Relaxed structures from a DFT study of SiClF2 adsorbed on Si-terminated IrSi(011) (axes b < a < c)

They can include metastable forms and reference structures, such as a clean host or a free molecule. Learned potentials proposed many of the starting structures, and made any amorphous part.

A slab (ClF2Ir48Si49), relaxed in rev-vdW-DF2 with the first 48 atoms held:
100
Lattice="13.176 0 0 -5.5698 11.9409 0 0 0 22.5" pbc="T T F"
Si 6.923 2.416 6
Si -0.296 2.818 6
Si 2.237 5.401 6
Si 8.194 5.803 6
Si -2.449 8.386 6
Si 3.507 8.788 6
Si 6.04 11.371 6
Si -1.179 11.774 6
Ir 0.398 0.6 6.788
Ir 4.62 2.107 6.788
Ir 8.888 3.585 6.788
Ir -0.066 5.092 6.788
Ir 4.201 6.571 6.788
Ir 8.423 8.078 6.788
Ir -0.485 9.556 6.788
Ir 3.737 11.063 6.788
Ir 6.696 0.194 7.05
Ir 10.963 1.672 7.05
Ir 2.009 3.179 7.05
Ir 6.277 4.657 7.05
Ir -2.677 6.164 7.05
Ir 1.59 7.643 7.05
Ir 5.812 9.15 7.05
Ir -3.096 10.628 7.05
Si 2.703 0.961 7.837
Si 8.66 1.364 7.837
Si 11.193 3.947 7.837
Si 3.973 4.349 7.837
Si 6.506 6.932 7.837
Si -0.713 7.334 7.837
Si 1.82 9.917 7.837
Si 7.777 10.319 7.837
Si 12.434 0.724 8.916
Si 5.215 1.126 8.916
Si 7.747 3.709 8.916
Si 0.528 4.111 8.916
Si 3.061 6.694 8.916
Si 9.018 7.096 8.916
Si -1.625 9.68 8.916
Si 4.331 10.082 8.916
Ir 10.131 0.415 9.704
Ir 1.222 1.894 9.704
Ir 5.444 3.401 9.704
Ir 9.712 4.879 9.704
Ir 0.758 6.386 9.704
Ir 5.025 7.864 9.704
Ir -3.929 9.371 9.704
Ir 0.339 10.849 9.704
Ir 7.524 1.504 9.915
Ir -1.38 2.972 9.905
Ir 2.839 4.491 9.911
Ir 7.118 5.971 9.919
Ir 2.431 8.945 9.907
Ir 6.643 10.46 9.913
Ir -2.258 11.934 9.91
Ir -1.851 7.462 9.972
Si 3.513 2.274 10.742
Si 9.506 2.652 10.733
Si -1.152 5.244 10.726
Si 4.819 5.638 10.747
Si 7.314 8.247 10.749
Si 0.161 8.616 10.736
Si 2.628 11.229 10.747
Si -4.554 11.613 10.748
Si 0.117 2.159 11.879
Si 6.141 2.51 11.883
Si 8.613 5.158 11.879
Si 1.46 5.514 11.882
Si 3.925 8.123 11.882
Si -3.236 8.49 11.866
Si -0.761 11.112 11.887
Si 5.263 11.452 11.883
Ir 6.853 0.301 12.601
Ir 10.992 1.848 12.577
Ir 2.158 3.296 12.583
Ir 6.304 4.847 12.589
Ir 1.628 7.838 12.605
Ir 5.973 9.248 12.596
Ir -3.07 10.824 12.587
Ir 4.199 1.363 12.808
Ir 8.387 2.891 12.793
Ir -0.49 4.372 12.794
Ir 3.695 5.877 12.815
Ir -2.563 6.324 12.818
Ir 7.993 7.341 12.844
Ir -0.987 8.854 12.761
Ir 3.319 10.311 12.806
Ir 7.501 11.854 12.814
Si 9.109 0.648 13.409
Si 1.869 1.079 13.416
Si 4.418 3.643 13.414
Si 10.373 4.011 13.377
Si 5.665 7.036 13.431
Si 8.219 9.63 13.414
Si 0.974 10.02 13.421
Si -0.208 6.634 13.514
Si -2.786 6.813 15.03
F -3.109 8.264 15.632
Cl -0.682 6.625 15.87
F 9.634 5.817 16.035

A slab (ClF2Ir48Si49), relaxed in rev-vdW-DF2 with the first 48 atoms held:
100
Lattice="13.176 0 0 -5.5698 11.9409 0 0 0 22.5" pbc="T T F"
Si 6.923 2.416 6
Si -0.296 2.818 6
Si 2.237 5.401 6
Si 8.194 5.803 6
Si -2.449 8.386 6
Si 3.507 8.788 6
Si 6.04 11.371 6
Si -1.179 11.774 6
Ir 0.398 0.6 6.788
Ir 4.62 2.107 6.788
Ir 8.888 3.585 6.788
Ir -0.066 5.092 6.788
Ir 4.201 6.571 6.788
Ir 8.423 8.078 6.788
Ir -0.485 9.556 6.788
Ir 3.737 11.063 6.788
Ir 6.696 0.194 7.05
Ir 10.963 1.672 7.05
Ir 2.009 3.179 7.05
Ir 6.277 4.657 7.05
Ir -2.677 6.164 7.05
Ir 1.59 7.643 7.05
Ir 5.812 9.15 7.05
Ir -3.096 10.628 7.05
Si 2.703 0.961 7.837
Si 8.66 1.364 7.837
Si 11.193 3.947 7.837
Si 3.973 4.349 7.837
Si 6.506 6.932 7.837
Si -0.713 7.334 7.837
Si 1.82 9.917 7.837
Si 7.777 10.319 7.837
Si 12.434 0.724 8.916
Si 5.215 1.126 8.916
Si 7.747 3.709 8.916
Si 0.528 4.111 8.916
Si 3.061 6.694 8.916
Si 9.018 7.096 8.916
Si -1.625 9.68 8.916
Si 4.331 10.082 8.916
Ir 10.131 0.415 9.704
Ir 1.222 1.894 9.704
Ir 5.444 3.401 9.704
Ir 9.712 4.879 9.704
Ir 0.758 6.386 9.704
Ir 5.025 7.864 9.704
Ir -3.929 9.371 9.704
Ir 0.339 10.849 9.704
Ir 7.519 1.503 9.911
Ir -1.378 2.972 9.908
Ir 2.837 4.495 9.91
Ir 7.112 5.964 9.914
Ir -1.852 7.469 9.903
Ir 6.641 10.46 9.911
Ir -2.259 11.932 9.911
Ir 2.416 8.941 9.988
Si 3.513 2.275 10.739
Si 9.505 2.651 10.748
Si -1.173 5.258 10.727
Si 4.816 5.64 10.739
Si 7.317 8.247 10.747
Si 0.116 8.623 10.73
Si 2.622 11.25 10.741
Si -4.554 11.606 10.741
Si 0.116 2.142 11.879
Si 6.145 2.51 11.88
Si 8.593 5.127 11.882
Si 1.449 5.526 11.888
Si 3.926 8.125 11.877
Si -3.22 8.476 11.874
Si -0.76 11.118 11.871
Si 5.262 11.462 11.886
Ir 6.849 0.312 12.608
Ir 10.99 1.859 12.595
Ir 2.164 3.29 12.573
Ir 6.294 4.84 12.586
Ir -2.533 6.255 12.564
Ir 5.975 9.253 12.599
Ir -3.056 10.806 12.579
Ir 4.197 1.356 12.805
Ir 8.381 2.888 12.81
Ir -0.487 4.342 12.77
Ir 3.718 5.868 12.819
Ir 8.013 7.326 12.806
Ir -0.969 8.841 12.796
Ir 3.308 10.315 12.781
Ir 7.507 11.842 12.809
Ir 1.679 7.789 12.872
Si 9.112 0.646 13.415
Si 1.872 1.068 13.41
Si 4.42 3.628 13.417
Si 10.357 4.052 13.416
Si 5.696 7.036 13.412
Si 8.236 9.608 13.413
Si 0.957 10.069 13.421
Si -0.35 6.602 13.503
Si 1.989 7.424 15.095
F 2.951 6.332 15.772
Cl 0.033 6.579 15.838
F 2.127 8.67 16.097

A slab (ClF2Ir48Si49), relaxed in rev-vdW-DF2 with the first 48 atoms held:
100
Lattice="13.176 0 0 -5.5698 11.9409 0 0 0 22.5" pbc="T T F"
Si 6.923 2.416 6
Si -0.296 2.818 6
Si 2.237 5.401 6
Si 8.194 5.803 6
Si -2.449 8.386 6
Si 3.507 8.788 6
Si 6.04 11.371 6
Si -1.179 11.774 6
Ir 0.398 0.6 6.788
Ir 4.62 2.107 6.788
Ir 8.888 3.585 6.788
Ir -0.066 5.092 6.788
Ir 4.201 6.571 6.788
Ir 8.423 8.078 6.788
Ir -0.485 9.556 6.788
Ir 3.737 11.063 6.788
Ir 6.696 0.194 7.05
Ir 10.963 1.672 7.05
Ir 2.009 3.179 7.05
Ir 6.277 4.657 7.05
Ir -2.677 6.164 7.05
Ir 1.59 7.643 7.05
Ir 5.812 9.15 7.05
Ir -3.096 10.628 7.05
Si 2.703 0.961 7.837
Si 8.66 1.364 7.837
Si 11.193 3.947 7.837
Si 3.973 4.349 7.837
Si 6.506 6.932 7.837
Si -0.713 7.334 7.837
Si 1.82 9.917 7.837
Si 7.777 10.319 7.837
Si 12.434 0.724 8.916
Si 5.215 1.126 8.916
Si 7.747 3.709 8.916
Si 0.528 4.111 8.916
Si 3.061 6.694 8.916
Si 9.018 7.096 8.916
Si -1.625 9.68 8.916
Si 4.331 10.082 8.916
Ir 10.131 0.415 9.704
Ir 1.222 1.894 9.704
Ir 5.444 3.401 9.704
Ir 9.712 4.879 9.704
Ir 0.758 6.386 9.704
Ir 5.025 7.864 9.704
Ir -3.929 9.371 9.704
Ir 0.339 10.849 9.704
Ir 7.522 1.502 9.911
Ir -1.379 2.972 9.906
Ir 2.838 4.489 9.911
Ir 7.117 5.965 9.911
Ir 2.429 8.944 9.911
Ir 6.644 10.461 9.915
Ir -2.259 11.934 9.912
Ir -1.848 7.465 9.983
Si 3.513 2.273 10.745
Si 9.509 2.649 10.732
Si -1.161 5.244 10.729
Si 4.82 5.64 10.744
Si 7.319 8.244 10.745
Si 0.156 8.626 10.741
Si 2.63 11.23 10.751
Si -4.55 11.611 10.751
Si 0.118 2.164 11.878
Si 6.142 2.513 11.88
Si 8.631 5.152 11.879
Si 1.475 5.512 11.872
Si 3.93 8.132 11.881
Si -3.226 8.5 11.877
Si -0.761 11.119 11.887
Si 5.265 11.46 11.884
Ir 6.858 0.308 12.603
Ir 10.994 1.85 12.589
Ir 2.161 3.3 12.586
Ir 6.314 4.855 12.581
Ir 1.638 7.843 12.608
Ir 5.977 9.256 12.596
Ir -3.063 10.83 12.605
Ir 4.204 1.371 12.815
Ir 8.39 2.894 12.778
Ir -0.497 4.364 12.802
Ir 3.705 5.882 12.813
Ir -2.575 6.314 12.829
Ir 7.999 7.353 12.826
Ir -0.979 8.86 12.781
Ir 3.325 10.318 12.814
Ir 7.504 11.86 12.814
Si 9.112 0.657 13.42
Si 1.871 1.086 13.417
Si 4.426 3.651 13.414
Si -0.207 6.63 13.418
Si 5.671 7.044 13.422
Si 8.222 9.637 13.42
Si 0.983 10.032 13.416
Si 10.377 3.986 13.451
Si 10.18 6.26 15.074
F 10.136 4.554 15.4
F 8.807 6.687 15.785
Cl -1.551 6.882 16.422

A slab (ClF2Ir48Si49), relaxed in rev-vdW-DF2 with the first 48 atoms held:
100
Lattice="13.176 0 0 -5.5698 11.9409 0 0 0 22.5" pbc="T T F"
Si 6.923 2.416 6
Si -0.296 2.818 6
Si 2.237 5.401 6
Si 8.194 5.803 6
Si -2.449 8.386 6
Si 3.507 8.788 6
Si 6.04 11.371 6
Si -1.179 11.774 6
Ir 0.398 0.6 6.788
Ir 4.62 2.107 6.788
Ir 8.888 3.585 6.788
Ir -0.066 5.092 6.788
Ir 4.201 6.571 6.788
Ir 8.423 8.078 6.788
Ir -0.485 9.556 6.788
Ir 3.737 11.063 6.788
Ir 6.696 0.194 7.05
Ir 10.963 1.672 7.05
Ir 2.009 3.179 7.05
Ir 6.277 4.657 7.05
Ir -2.677 6.164 7.05
Ir 1.59 7.643 7.05
Ir 5.812 9.15 7.05
Ir -3.096 10.628 7.05
Si 2.703 0.961 7.837
Si 8.66 1.364 7.837
Si 11.193 3.947 7.837
Si 3.973 4.349 7.837
Si 6.506 6.932 7.837
Si -0.713 7.334 7.837
Si 1.82 9.917 7.837
Si 7.777 10.319 7.837
Si 12.434 0.724 8.916
Si 5.215 1.126 8.916
Si 7.747 3.709 8.916
Si 0.528 4.111 8.916
Si 3.061 6.694 8.916
Si 9.018 7.096 8.916
Si -1.625 9.68 8.916
Si 4.331 10.082 8.916
Ir 10.131 0.415 9.704
Ir 1.222 1.894 9.704
Ir 5.444 3.401 9.704
Ir 9.712 4.879 9.704
Ir 0.758 6.386 9.704
Ir 5.025 7.864 9.704
Ir -3.929 9.371 9.704
Ir 0.339 10.849 9.704
Ir 7.524 1.504 9.914
Ir -1.38 2.97 9.903
Ir 2.838 4.49 9.911
Ir 7.118 5.968 9.911
Ir 2.427 8.943 9.911
Ir 6.645 10.459 9.916
Ir -2.258 11.936 9.909
Ir -1.85 7.46 9.976
Si 3.512 2.275 10.746
Si 9.507 2.655 10.735
Si -1.155 5.241 10.728
Si 4.817 5.643 10.74
Si 0.151 8.626 10.747
Si -4.555 11.616 10.749
Si 7.322 8.241 10.762
Si 2.63 11.229 10.751
Si 0.12 2.178 11.879
Si 6.144 2.518 11.88
Si 8.63 5.177 11.876
Si 1.469 5.521 11.873
Si 3.929 8.142 11.878
Si -3.219 8.494 11.877
Si -0.759 11.122 11.884
Si 5.269 11.467 11.883
Ir 6.859 0.314 12.601
Ir 10.996 1.864 12.586
Ir 2.164 3.307 12.589
Ir 6.309 4.864 12.565
Ir 1.639 7.853 12.616
Ir 5.979 9.261 12.605
Ir -3.067 10.838 12.586
Ir 4.207 1.375 12.816
Ir 8.389 2.907 12.79
Ir -0.491 4.384 12.812
Ir 3.701 5.887 12.811
Ir -0.974 8.875 12.791
Ir 3.326 10.328 12.817
Ir 7.504 11.87 12.817
Ir -2.572 6.33 12.881
Ir 8 7.356 12.863
Si 9.113 0.668 13.415
Si 1.873 1.091 13.415
Si 4.426 3.658 13.414
Si 10.37 4.024 13.403
Si -0.207 6.644 13.432
Si 5.659 7.053 13.417
Si 8.223 9.65 13.418
Si 0.987 10.043 13.424
Si -3.041 6.779 15.11
F -3.048 8.331 15.551
Cl 8.344 6.04 15.894
F -1.933 6.144 16.1

A slab (ClF2Ir48Si49), relaxed in rev-vdW-DF2 with the first 48 atoms held:
100
Lattice="13.176 0 0 -5.5698 11.9409 0 0 0 22.5" pbc="T T F"
Si 6.923 2.416 6
Si -0.296 2.818 6
Si 2.237 5.401 6
Si 8.194 5.803 6
Si -2.449 8.386 6
Si 3.507 8.788 6
Si 6.04 11.371 6
Si -1.179 11.774 6
Ir 0.398 0.6 6.788
Ir 4.62 2.107 6.788
Ir 8.888 3.585 6.788
Ir -0.066 5.092 6.788
Ir 4.201 6.571 6.788
Ir 8.423 8.078 6.788
Ir -0.485 9.556 6.788
Ir 3.737 11.063 6.788
Ir 6.696 0.194 7.05
Ir 10.963 1.672 7.05
Ir 2.009 3.179 7.05
Ir 6.277 4.657 7.05
Ir -2.677 6.164 7.05
Ir 1.59 7.643 7.05
Ir 5.812 9.15 7.05
Ir -3.096 10.628 7.05
Si 2.703 0.961 7.837
Si 8.66 1.364 7.837
Si 11.193 3.947 7.837
Si 3.973 4.349 7.837
Si 6.506 6.932 7.837
Si -0.713 7.334 7.837
Si 1.82 9.917 7.837
Si 7.777 10.319 7.837
Si 12.434 0.724 8.916
Si 5.215 1.126 8.916
Si 7.747 3.709 8.916
Si 0.528 4.111 8.916
Si 3.061 6.694 8.916
Si 9.018 7.096 8.916
Si -1.625 9.68 8.916
Si 4.331 10.082 8.916
Ir 10.131 0.415 9.704
Ir 1.222 1.894 9.704
Ir 5.444 3.401 9.704
Ir 9.712 4.879 9.704
Ir 0.758 6.386 9.704
Ir 5.025 7.864 9.704
Ir -3.929 9.371 9.704
Ir 0.339 10.849 9.704
Ir 7.528 1.512 9.913
Ir 7.118 5.956 9.893
Ir -1.849 7.482 9.906
Ir 2.429 8.949 9.912
Ir 6.639 10.458 9.915
Ir -2.266 11.922 9.898
Ir -1.364 3.009 9.954
Ir 2.834 4.471 9.959
Si 3.539 2.255 10.725
Si -1.175 5.283 10.711
Si 4.835 5.632 10.729
Si 7.313 8.239 10.742
Si 0.132 8.63 10.742
Si 2.63 11.234 10.735
Si -4.558 11.607 10.729
Si 9.514 2.641 10.756
Si 0.107 2.154 11.872
Si 6.107 2.529 11.914
Si 8.609 5.113 11.878
Si 1.45 5.473 11.865
Si 3.919 8.104 11.889
Si -3.232 8.445 11.879
Si -0.777 11.114 11.879
Si 5.252 11.458 11.884
Ir 6.843 0.299 12.569
Ir 10.985 1.841 12.62
Ir 6.308 4.854 12.552
Ir -2.494 6.22 12.552
Ir 1.604 7.817 12.575
Ir 5.968 9.235 12.594
Ir -3.079 10.787 12.562
Ir 4.188 1.37 12.782
Ir 8.366 2.876 12.808
Ir 2.126 3.289 12.786
Ir 3.69 5.837 12.758
Ir 8.011 7.302 12.792
Ir -0.997 8.862 12.805
Ir 3.308 10.297 12.79
Ir 7.499 11.834 12.792
Ir -0.506 4.317 12.992
Si 9.094 0.636 13.416
Si 1.883 1.005 13.39
Si -0.279 6.65 13.404
Si 5.656 7.009 13.414
Si 8.22 9.584 13.404
Si 0.982 10.025 13.405
Si 10.327 4.024 13.466
Si 4.449 3.644 13.633
Si 0.997 3.827 14.741
Cl 4.763 3.525 15.695
F 1.491 5.029 15.684
F 0.604 2.689 15.807
